Relaxed surfaces of TiCu2Cl6 (P-1)

Miller indices refer to the conventional cell with roughly a = 6.2 Å, b = 6.2 Å, c = 6.1 Å, alpha = 98.2°, beta = 70.3°, gamma = 120.0°. A slab's termination, or an adsorbate's site, needn't be the most stable one. Unless it was free, the lattice is the bulk crystal's, which may come from another functional.

A (001) slab (12 Cl, 4 Cu and 2 Ti atoms), relaxed in r2SCAN+rVV10:
18
Lattice="6.1717 0 0 -3.0914 5.3576 0 0 0 24.191" pbc="T T F"
Cl 3.343 1.998 7.845
Cl 0.138 3.54 7.816
Cl -2.699 5.276 7.863
Cu 4.372 0.061 8.092
Ti -1.731 3.596 9.193
Cl -0.906 1.867 10.561
Cl 2.449 3.643 10.649
Cl -0.764 5.201 10.617
Cu 1.241 1.733 11.172
Cu 2.629 3.714 13.019
Cl 1.42 1.804 13.542
Cl 4.634 0.246 13.574
Cl -1.396 3.58 13.63
Ti -0.572 1.85 14.998
Cu 2.588 0.028 16.099
Cl 0.397 0.17 16.328
Cl 0.527 3.449 16.346
Cl 3.731 1.906 16.375

A (001) slab with CO added as an adsorbate (1 C, 12 Cl, 4 Cu, 1 O and 2 Ti atoms), relaxed in r2SCAN+rVV10 with the first 9 atoms held:
20
Lattice="6.1717 0 0 3.0802 5.3576 0 0 0 24.191" pbc="T T F"
Cl 3.343 1.998 6.595
Cl 6.31 3.54 6.566
Cl 3.473 5.276 6.613
Cu 4.372 0.061 6.842
Ti 4.441 3.596 7.943
Cl 5.266 1.867 9.311
Cl 2.449 3.643 9.399
Cl 5.407 5.201 9.367
Cu 1.241 1.733 9.922
Cu 2.638 3.705 11.779
Cl 4.652 0.236 12.329
Cl 1.431 1.801 12.286
Cl 4.784 3.562 12.371
Ti 5.613 1.85 13.711
Cl 0.45 0.153 15.017
Cl 6.696 3.482 15.05
Cl 3.723 1.883 15.074
Cu 2.589 0.019 15.88
C 2.586 0.035 17.699
O 2.583 0.047 18.832

A (001) slab with CO added as an adsorbate (1 C, 12 Cl, 4 Cu, 1 O and 2 Ti atoms), relaxed in r2SCAN+rVV10 with the first 9 atoms held:
20
Lattice="6.1717 0 0 3.0802 5.3576 0 0 0 24.191" pbc="T T F"
Cl 3.343 1.998 6.595
Cl 6.31 3.54 6.566
Cl 3.473 5.276 6.613
Cu 4.372 0.061 6.842
Ti 4.441 3.596 7.943
Cl 5.266 1.867 9.311
Cl 2.449 3.643 9.399
Cl 5.407 5.201 9.367
Cu 1.241 1.733 9.922
Cu 2.636 3.714 11.769
Cl 4.638 0.243 12.322
Cl 1.429 1.8 12.291
Cl 4.783 3.573 12.378
Ti 5.609 1.847 13.743
Cu 2.603 0.031 14.895
Cl 0.405 0.154 15.063
Cl 3.752 1.906 15.134
Cl 6.713 3.445 15.092
O 1.887 1.377 18.007
C 7.057 1.836 18.244

A (001) slab (12 Cl, 4 Cu and 2 Ti atoms), relaxed in r2SCAN+rVV10 with the first 9 atoms held:
18
Lattice="6.1717 0 0 3.0802 5.3576 0 0 0 24.191" pbc="T T F"
Cl 3.343 1.998 6.595
Cl 6.31 3.54 6.566
Cl 3.473 5.276 6.613
Cu 4.372 0.061 6.842
Ti 4.441 3.596 7.943
Cl 5.266 1.867 9.311
Cl 2.449 3.643 9.399
Cl 5.407 5.201 9.367
Cu 1.241 1.733 9.922
Cu 2.624 3.705 11.772
Cl 4.636 0.24 12.326
Cl 1.419 1.796 12.292
Cl 4.773 3.571 12.383
Ti 5.599 1.843 13.753
Cu 2.585 0.015 14.846
Cl 0.396 0.165 15.084
Cl 3.729 1.896 15.127
Cl 6.702 3.441 15.098

A (001) slab (12 Cl, 4 Cu and 2 Ti atoms), relaxed in HSE06+D4 with the first 9 atoms held:
18
Lattice="6.1717 0 0 3.0802 5.3576 0 0 0 24.191" pbc="T T F"
Cl 3.343 1.998 6.595
Cl 6.31 3.54 6.566
Cl 3.473 5.276 6.613
Cu 4.372 0.061 6.842
Ti 4.441 3.596 7.943
Cl 5.266 1.867 9.311
Cl 2.449 3.643 9.399
Cl 5.407 5.201 9.367
Cu 1.241 1.733 9.922
Cu 2.711 3.73 11.817
Cl 1.481 1.804 12.332
Cl 4.712 0.303 12.364
Cl 4.893 3.586 12.409
Ti 5.686 1.876 13.777
Cu 2.68 0.053 14.838
Cl 0.455 0.199 15.09
Cl 3.843 1.959 15.143
Cl 6.796 3.441 15.108

A (001) slab with CO added as an adsorbate (1 C, 12 Cl, 4 Cu, 1 O and 2 Ti atoms), relaxed in HSE06+D4 with the first 9 atoms held:
20
Lattice="6.1717 0 0 3.0802 5.3576 0 0 0 24.191" pbc="T T F"
Cl 3.343 1.998 6.595
Cl 6.31 3.54 6.566
Cl 3.473 5.276 6.613
Cu 4.372 0.061 6.842
Ti 4.441 3.596 7.943
Cl 5.266 1.867 9.311
Cl 2.449 3.643 9.399
Cl 5.407 5.201 9.367
Cu 1.241 1.733 9.922
Cu 2.695 3.74 11.817
Cl 1.466 1.817 12.327
Cl 4.693 0.306 12.365
Cl 4.875 3.6 12.404
Ti 5.666 1.89 13.726
Cl 0.456 0.195 15.036
Cl 3.8 1.956 15.089
Cl 6.76 3.482 15.073
Cu 2.636 0.055 15.851
C 2.633 0.086 17.71
O 2.625 0.104 18.835
